Relaxed structures from a DFT study of the aqueous cleavage of the Ge-Si bond of GeH3-SiH3 (a cluster model of SiGe) by F⁻; 3 further explicit waters

They can include metastable forms and fragments. Learned potentials proposed many of the starting structures.

The reactants' complex (1 F, 1 Ge, 12 H, 3 O and 1 Si atoms, charge -1, singlet), relaxed in B3LYP-D4 in a continuum of water:
18
pbc="F F F"
Ge 1.638 -0.894 -0.413
Si 1.778 0.55 1.485
F -2.119 0.477 -0.381
O -1.772 -0.651 1.925
O -0.548 2.307 -1.33
O -1.936 -1.439 -2.12
H 1.422 -0.089 -1.711
H 2.952 -1.69 -0.562
H 0.483 -1.903 -0.27
H 1.883 -0.255 2.731
H 0.594 1.438 1.588
H 2.995 1.399 1.375
H -1.517 0.049 2.543
H -1.892 -0.187 1.049
H 0.263 1.836 -1.569
H -1.144 1.598 -0.954
H -2.007 -0.703 -1.448
H -1.075 -1.842 -1.939

The products' complex (1 F, 1 Ge, 12 H, 3 O and 1 Si atoms, charge -1, singlet), relaxed in B3LYP-D4 in a continuum of water:
18
pbc="F F F"
Ge -1.101 -0.49 -0.876
Si 2.545 -1.798 0.689
F -1.842 1.134 0.723
O 0.229 1.733 2.152
O -2.436 3.178 -0.75
O -0.634 -1.776 -2.168
H -2.591 -0.427 -1.216
H -0.697 -1.191 0.428
H -0.227 0.704 -1.286
H 1.721 -2.7 1.53
H 3.977 -2.16 0.829
H 2.349 -0.394 1.125
H 0.947 1.178 1.812
H -0.563 1.491 1.593
H 2.139 -1.934 -0.732
H -1.921 3.059 -1.561
H 0.308 -1.995 -2.109
H -2.201 2.387 -0.186

An intermediate (1 F, 1 Ge, 12 H, 3 O and 1 Si atoms, charge -1, singlet), relaxed in B3LYP-D4 in a continuum of water:
18
pbc="F F F"
Ge -0.323 0.765 -1.674
Si 2.612 0.995 0.309
F -1.998 0.29 -2.315
O 0.342 -0.146 2.486
O -3.374 -0.836 -0.139
O -1.067 -1.948 0.972
H -0.728 1.518 -0.409
H 0.184 1.601 -2.85
H 0.3 -0.618 -1.489
H 3.453 2.271 0.312
H 1.778 1.396 -0.929
H 3.602 0.135 -0.474
H 1.09 0.198 1.91
H 0.79 -0.58 3.23
H -3.018 -0.424 -0.949
H -2.577 -1.221 0.293
H -0.507 -2.095 0.194
H -0.557 -1.301 1.522

An intermediate (1 F, 1 Ge, 12 H, 3 O and 1 Si atoms, charge -1, singlet), relaxed in B3LYP-D4 in a continuum of water:
18
pbc="F F F"
Ge -2.43 -0.385 -0.368
Si 1.892 -1.758 -0.511
F -3.849 -0.47 -1.59
O -0.044 2.355 1.466
O 1.673 1.643 -0.541
O -0.669 -0.318 1.225
H -3.224 0.173 0.813
H -2.078 -1.873 -0.378
H -1.547 0.574 -1.166
H 3.399 -1.973 -0.415
H 1.468 -3.077 0.129
H 1.723 -2.186 -1.965
H 0.477 2.6 2.246
H 0.621 2.209 0.747
H 1.642 0.649 -0.463
H 1.28 1.828 -1.409
H -0.487 0.632 1.429
H 0.151 -0.623 0.75
